Relaxed surfaces of Ba2ZrO4 (I4/mmm)

Miller indices refer to the conventional cell with roughly a = 4.2 Å, c = 13.6 Å. A slab's termination, or an adsorbate's site, needn't be the most stable one. Unless it was free, the lattice is the bulk crystal's, which may come from another functional.

A (100) slab (8 Ba, 16 O and 4 Zr atoms), relaxed in r2SCAN:
28
Lattice="4.1958 0 0 0 13.4746 0 0 0 22.0937" pbc="T T F"
O 2.098 6.737 7.731
O 2.098 0 8.019
Ba 0 4.658 7.976
Ba 0 8.817 7.976
Zr 0 0 8.167
O 0 2.093 8.3
O 0 11.382 8.3
O 2.098 4.609 9.734
O 2.098 8.865 9.734
Zr 2.098 6.737 9.753
O 0 6.737 9.857
Ba 2.098 1.979 10.029
Ba 2.098 11.496 10.029
O 0 0 10.157
O 2.098 6.737 11.937
Ba 0 4.758 12.065
Ba 0 8.716 12.065
O 2.098 0 12.237
Zr 0 0 12.34
O 0 2.128 12.36
O 0 11.347 12.36
O 2.098 4.644 13.794
O 2.098 8.83 13.794
Zr 2.098 6.737 13.927
Ba 2.098 2.08 14.118
O 0 6.737 14.075
Ba 2.098 11.395 14.118
O 0 0 14.363

A (100) slab with F added as an adsorbate (16 Ba, 1 F, 32 O and 8 Zr atoms, net moment 1 μB), relaxed in r2SCAN with the first 28 atoms held:
57
Lattice="8.3916 0 0 0 13.4746 0 0 0 22.0937" pbc="T T F"
O 2.098 6.737 6.481
O 6.294 6.737 6.481
Ba 0 4.658 6.726
Ba 4.196 4.658 6.726
Ba 0 8.817 6.726
Ba 4.196 8.817 6.726
O 2.098 0 6.769
O 6.294 0 6.769
Zr 0 0 6.917
Zr 4.196 0 6.917
O 0 2.093 7.05
O 4.196 2.093 7.05
O 0 11.382 7.05
O 4.196 11.382 7.05
O 2.098 4.609 8.484
O 6.294 4.609 8.484
Zr 2.098 6.737 8.503
Zr 6.294 6.737 8.503
O 2.098 8.865 8.484
O 6.294 8.865 8.484
O 0 6.737 8.607
O 4.196 6.737 8.607
Ba 2.098 1.979 8.779
Ba 6.294 1.979 8.779
Ba 2.098 11.496 8.779
Ba 6.294 11.496 8.779
O 0 0 8.907
O 4.196 0 8.907
O 6.292 6.722 10.666
O 2.099 6.87 10.735
Ba 0 4.764 10.811
Ba 4.197 4.763 10.812
Ba 4.224 8.66 10.78
Ba 8.365 8.659 10.782
O 2.098 13.456 10.954
O 6.294 13.45 11.026
O 4.211 2.107 11.128
O 8.377 2.107 11.127
O 0.003 11.33 11.112
O 4.195 11.33 11.11
Zr 4.199 13.464 11.089
Zr 8.389 13.463 11.089
O 2.1 8.736 12.36
O 2.099 4.597 12.489
O 6.293 4.604 12.506
O 6.293 8.797 12.556
O 4.207 6.675 12.713
Zr 6.294 6.708 12.671
O 8.379 6.676 12.708
Ba 2.099 11.443 12.845
Ba 2.098 2.026 12.894
Ba 6.294 2.104 12.875
Zr 2.101 6.568 12.945
Ba 6.294 11.337 12.865
O 0.103 13.434 13.109
O 4.095 13.433 13.109
F 2.089 6.79 14.909

A (100) slab with F added as an adsorbate (16 Ba, 1 F, 32 O and 8 Zr atoms, net moment 1 μB), relaxed in r2SCAN with the first 28 atoms held:
57
Lattice="8.3916 0 0 0 13.4746 0 0 0 22.0937" pbc="T T F"
O 2.098 6.737 6.481
O 6.294 6.737 6.481
Ba 0 4.658 6.726
Ba 4.196 4.658 6.726
Ba 0 8.817 6.726
Ba 4.196 8.817 6.726
O 2.098 0 6.769
O 6.294 0 6.769
Zr 0 0 6.917
Zr 4.196 0 6.917
O 0 2.093 7.05
O 4.196 2.093 7.05
O 0 11.382 7.05
O 4.196 11.382 7.05
O 2.098 4.609 8.484
O 6.294 4.609 8.484
Zr 2.098 6.737 8.503
Zr 6.294 6.737 8.503
O 2.098 8.865 8.484
O 6.294 8.865 8.484
O 0 6.737 8.607
O 4.196 6.737 8.607
Ba 2.098 1.979 8.779
Ba 6.294 1.979 8.779
Ba 2.098 11.496 8.779
Ba 6.294 11.496 8.779
O 0 0 8.907
O 4.196 0 8.907
O 2.099 6.72 10.682
O 6.291 6.72 10.682
Ba 0 4.73 10.791
Ba 4.195 4.749 10.779
Ba 4.196 8.748 10.83
Ba 8.391 8.758 10.808
O 2.101 0.023 10.977
O 6.292 0.024 10.978
O 4.196 2.172 10.959
O 0.001 11.344 11.028
Zr 4.196 0.016 11.066
O 0.002 2.134 11.066
Zr 0 13.412 11.103
O 4.199 11.381 11.175
O 2.096 4.649 12.546
O 6.295 4.648 12.545
O 2.07 8.792 12.514
O 6.321 8.791 12.517
Zr 2.097 6.729 12.673
Zr 6.294 6.727 12.673
O 0 6.713 12.848
O 4.195 6.734 12.822
Ba 2.083 2.037 12.875
Ba 6.309 2.038 12.874
O 0.001 0.075 13.115
O 4.197 0.312 13.059
Ba 2.22 11.359 13.078
Ba 6.169 11.36 13.083
F 4.192 10.935 14.488

A (100) slab (16 Ba, 32 O and 8 Zr atoms), relaxed in HSE06+D4 with the first 28 atoms held:
56
Lattice="8.3916 0 0 0 13.4746 0 0 0 22.0937" pbc="T T F"
O 2.098 6.737 6.481
O 6.294 6.737 6.481
Ba 0 4.658 6.726
Ba 4.196 4.658 6.726
Ba 0 8.817 6.726
Ba 4.196 8.817 6.726
O 2.098 0 6.769
O 6.294 0 6.769
Zr 0 0 6.917
Zr 4.196 0 6.917
O 0 2.093 7.05
O 4.196 2.093 7.05
O 0 11.382 7.05
O 4.196 11.382 7.05
O 2.098 4.609 8.484
O 6.294 4.609 8.484
Zr 2.098 6.737 8.503
Zr 6.294 6.737 8.503
O 2.098 8.865 8.484
O 6.294 8.865 8.484
O 0 6.737 8.607
O 4.196 6.737 8.607
Ba 2.098 1.979 8.779
Ba 6.294 1.979 8.779
Ba 2.098 11.496 8.779
Ba 6.294 11.496 8.779
O 0 0 8.907
O 4.196 0 8.907
O 2.098 6.737 10.659
O 6.294 6.737 10.659
Ba 0 4.76 10.795
Ba 4.196 4.76 10.795
Ba 0 8.715 10.795
Ba 4.196 8.715 10.795
O 2.098 0 10.969
O 6.294 0 10.969
Zr 0 0 11.071
Zr 4.196 0 11.071
O 0 2.123 11.088
O 4.196 2.123 11.088
O 0 11.352 11.088
O 4.196 11.352 11.088
O 2.098 4.654 12.502
O 6.294 4.654 12.502
O 2.098 8.82 12.502
O 6.294 8.82 12.502
Zr 2.098 6.737 12.631
Zr 6.294 6.737 12.631
Ba 2.098 2.089 12.811
Ba 6.294 2.089 12.811
O 0 6.737 12.772
O 4.196 6.737 12.772
Ba 2.098 11.386 12.811
Ba 6.294 11.386 12.811
O 0 0 13.076
O 4.196 0 13.076

A (100) slab with F added as an adsorbate (16 Ba, 1 F, 32 O and 8 Zr atoms, net moment 1 μB), relaxed in HSE06+D4 with the first 28 atoms held:
57
Lattice="8.3916 0 0 0 13.4746 0 0 0 22.0937" pbc="T T F"
O 2.098 6.737 6.481
O 6.294 6.737 6.481
Ba 0 4.658 6.726
Ba 4.196 4.658 6.726
Ba 0 8.817 6.726
Ba 4.196 8.817 6.726
O 2.098 0 6.769
O 6.294 0 6.769
Zr 0 0 6.917
Zr 4.196 0 6.917
O 0 2.093 7.05
O 4.196 2.093 7.05
O 0 11.382 7.05
O 4.196 11.382 7.05
O 2.098 4.609 8.484
O 6.294 4.609 8.484
Zr 2.098 6.737 8.503
Zr 6.294 6.737 8.503
O 2.098 8.865 8.484
O 6.294 8.865 8.484
O 0 6.737 8.607
O 4.196 6.737 8.607
Ba 2.098 1.979 8.779
Ba 6.294 1.979 8.779
Ba 2.098 11.496 8.779
Ba 6.294 11.496 8.779
O 0 0 8.907
O 4.196 0 8.907
O 6.293 6.723 10.631
O 2.098 6.895 10.709
Ba 4.201 4.754 10.769
Ba 8.387 4.754 10.769
Ba 4.221 8.651 10.754
Ba 8.367 8.651 10.754
O 2.098 13.458 10.922
O 6.294 13.446 11.027
O 4.222 2.098 11.099
O 8.365 2.098 11.099
O 4.2 11.337 11.089
O 8.387 11.337 11.09
Zr 4.2 13.462 11.066
Zr 8.387 13.462 11.066
O 2.098 8.741 12.344
O 2.098 4.583 12.424
O 6.294 4.608 12.452
O 6.294 8.774 12.509
O 4.209 6.658 12.646
Zr 6.294 6.697 12.617
O 8.378 6.658 12.645
Ba 2.098 2.021 12.84
Ba 6.294 2.12 12.815
Ba 6.294 11.306 12.797
Ba 2.098 11.501 12.813
Zr 2.098 6.534 12.861
O 0.141 13.437 13.071
O 4.055 13.436 13.071
F 2.097 6.798 14.818
